Relaxed crystal structures

ScIrGe (P-62m), relaxed in r2SCAN+rVV10:
{"group": "P-62m", "cell": {"a": 6.621, "c": 3.854}, "sites": [["Sc", "3g", 0.5818, 0, 0.5], ["Ir", "3f", 0.2457, 0, 0], ["Ge", "2c", "1/3", "2/3", 0], ["Ge", "1b", 0, 0, 0.5]]}

YScPt (Pnma), relaxed in PBE:
{"group": "Pnma", "cell": {"a": 6.997, "b": 4.617, "c": 8.44}, "sites": [["Y", "4c", 0.017, 0.25, 0.1758], ["Sc", "4c", 0.1409, 0.25, 0.5731], ["Pt", "4c", 0.2569, 0.25, 0.9008]]}

ScIrSn (Pnma), relaxed in r2SCAN+rVV10:
{"group": "Pnma", "cell": {"a": 6.756, "b": 4.527, "c": 7.548}, "sites": [["Sc", "4c", -0.0084, 0.25, 0.21], ["Ir", "4c", 0.1603, 0.25, 0.5481], ["Sn", "4c", 0.2724, 0.25, 0.8845]]}

ScRuSb (Pnma), relaxed in PBE:
{"group": "Pnma", "cell": {"a": 6.827, "b": 4.495, "c": 7.578}, "sites": [["Sc", "4c", -0.0028, 0.25, 0.2109], ["Ru", "4c", 0.1517, 0.25, 0.5539], ["Sb", "4c", 0.2685, 0.25, 0.8895]]}

ScRuSb (Pnma), relaxed in r2SCAN+rVV10:
{"group": "Pnma", "cell": {"a": 6.795, "b": 4.458, "c": 7.504}, "sites": [["Sc", "4c", -0.004, 0.25, 0.2097], ["Ru", "4c", 0.1517, 0.25, 0.5534], ["Sb", "4c", 0.2706, 0.25, 0.8886]]}

ScRhSn (Pnma), relaxed in PBE:
{"group": "Pnma", "cell": {"a": 6.8, "b": 4.53, "c": 7.673}, "sites": [["Sc", "4c", -0.0021, 0.25, 0.2223], ["Rh", "4c", 0.1557, 0.25, 0.5596], ["Sn", "4c", 0.2626, 0.25, 0.8963]]}

ScRuAs (Pnma), relaxed in PBE:
{"group": "Pnma", "cell": {"a": 6.493, "b": 4.072, "c": 7.515}, "sites": [["Sc", "4c", 0.0207, 0.25, 0.186], ["Ru", "4c", 0.1539, 0.25, 0.5592], ["As", "4c", 0.2761, 0.25, 0.8775]]}

ScIrGa (Pnma), relaxed in PBE:
{"group": "Pnma", "cell": {"a": 6.405, "b": 4.277, "c": 7.578}, "sites": [["Sc", "4c", 0.0224, 0.25, 0.1846], ["Ga", "4c", 0.159, 0.25, 0.5653], ["Ir", "4c", 0.2585, 0.25, 0.8883]]}

ScFeP (Pnma), relaxed in r2SCAN+rVV10:
{"group": "Pnma", "cell": {"a": 6.383, "b": 3.62, "c": 7.439}, "sites": [["Sc", "4c", 0.0405, 0.25, 0.1725], ["Fe", "4c", 0.1269, 0.25, 0.5538], ["P", "4c", 0.2578, 0.25, 0.8666]]}
